Relaxed structures: Pm-3m AuZn(110) on R-3m HgIn(11-20)

4 cells of AuZn(110) on 2 of HgIn(11-20), with [001] along [2-201]; the film is strained by +2.4% and −3.8% in the plane and +1.8% along its normal. The learned potential PET-MAD placed the film on the substrate, for up to three pairs of terminations. DFT then relaxed up to 6 Å on each side of the interface, with the rest of the substrate held and the rest of the film rigid, and the same atoms of each slab alone.

The interface (24 Au, 14 Hg, 14 In and 24 Zn atoms), relaxed in r2SCAN+rVV10:
76
Lattice="2.0195 5.7083 0 -7.6127 5.7083 0 0 0 38.4" pbc="T T F"
Hg -0.002 0.009 6.973
Hg -2.799 5.718 6.973
In -3.8 2.861 7.134
In -6.596 8.569 7.134
Hg -1.392 2.863 8.843
Hg -4.189 8.571 8.843
In -5.203 5.717 8.881
In -0.387 5.717 8.881
Hg 0.001 0.002 10.663
In -3.801 2.854 10.669
Hg -2.796 5.71 10.663
In -6.598 8.562 10.669
Hg -1.398 2.854 12.424
In -5.205 5.708 12.424
In -0.389 5.708 12.424
Hg -4.195 8.562 12.424
In 0.941 3.134 14.223
In -1.721 8.451 14.256
Hg -2.436 5.542 14.489
Hg -0.427 0.344 14.587
In -5.206 5.988 15.481
Hg -4.193 8.801 15.908
Hg -1.371 3.084 16.257
In -0.061 5.948 17.373
Hg -3.077 5.853 17.647
In -3.991 2.993 17.765
In -6.446 8.523 17.767
Hg -6.639 5.476 17.974
Au -4.43 4.724 20.11
Au 0.868 6.15 20.088
Au -3.345 7.575 20.107
Au -0.165 3.311 20.182
Zn -1.73 5.431 20.191
Zn -5.987 6.958 20.244
Zn -5.074 9.622 20.219
Zn -2.71 2.572 20.257
Zn -0.832 1.92 22.412
Zn 0.195 4.831 22.413
Au -6.786 5.515 22.372
Zn -4.129 6.237 22.376
Zn -3.115 9.085 22.387
Au -2.468 4.101 22.479
Au -1.489 6.948 22.508
Au -5.79 8.389 22.545
Zn -2.998 2.679 24.714
Au -0.312 3.374 24.682
Au -4.639 4.811 24.67
Zn -1.99 5.519 24.721
Au 0.647 6.246 24.691
Zn -6.316 6.91 24.699
Au -3.665 7.671 24.681
Zn -5.271 9.854 24.705
Zn -0.948 1.993 26.934
Au -2.599 4.133 26.934
Zn 0.061 4.847 26.934
Au -6.91 5.56 26.934
Zn -4.25 6.274 26.934
Au -1.589 6.988 26.934
Au -5.901 8.415 26.934
Zn -3.24 9.128 26.934
Zn -3.105 2.705 29.196
Au -0.442 3.421 29.154
Au -4.754 4.848 29.154
Zn -2.095 5.559 29.196
Au 0.567 6.275 29.154
Zn -6.406 6.986 29.196
Au -3.744 7.702 29.154
Zn -5.396 9.84 29.196
Au -2.601 4.131 31.431
Au -6.912 5.559 31.431
Au -1.591 6.986 31.431
Au -5.902 8.413 31.431
Zn -0.951 1.991 31.499
Zn 0.059 4.845 31.499
Zn -4.252 6.272 31.499
Zn -3.242 9.126 31.499

The strained slab of Pm-3m AuZn(110) alone (24 Au and 24 Zn atoms), relaxed in r2SCAN+rVV10:
48
Lattice="2.0195 5.7083 0 -7.6127 5.7083 0 0 0 25.6" pbc="T T F"
Zn -3.227 2.772 7.111
Au -0.573 3.481 7.137
Au -4.889 4.908 7.146
Zn -2.224 5.614 7.11
Au 0.441 6.332 7.145
Zn -6.529 7.055 7.112
Au -3.864 7.76 7.144
Zn -5.525 9.894 7.111
Zn -1.103 2.066 9.347
Zn -0.096 4.913 9.349
Zn -4.405 6.345 9.35
Zn -3.396 9.197 9.352
Au -2.757 4.204 9.463
Au -7.067 5.63 9.453
Au -1.742 7.056 9.451
Au -6.056 8.484 9.461
Zn -3.312 2.789 11.69
Au -0.643 3.504 11.662
Au -4.951 4.931 11.66
Zn -2.299 5.65 11.691
Au 0.368 6.359 11.656
Zn -6.613 7.071 11.691
Au -3.945 7.786 11.661
Zn -5.602 9.93 11.691
Zn -1.012 2.029 13.916
Au -2.662 4.17 13.916
Zn -0.002 4.884 13.916
Au -6.973 5.597 13.916
Zn -4.313 6.311 13.916
Au -1.653 7.024 13.916
Au -5.964 8.451 13.916
Zn -3.303 9.165 13.916
Au -0.506 3.458 16.136
Au -4.817 4.885 16.136
Au 0.504 6.312 16.136
Au -3.807 7.739 16.136
Zn -3.168 2.742 16.178
Zn -2.158 5.596 16.178
Zn -6.469 7.023 16.178
Zn -5.46 9.877 16.178
Au -2.664 4.168 18.413
Au -6.975 5.595 18.413
Au -1.654 7.022 18.413
Au -5.966 8.449 18.413
Zn -1.014 2.028 18.481
Zn -0.004 4.882 18.481
Zn -4.315 6.309 18.481
Zn -3.305 9.163 18.481
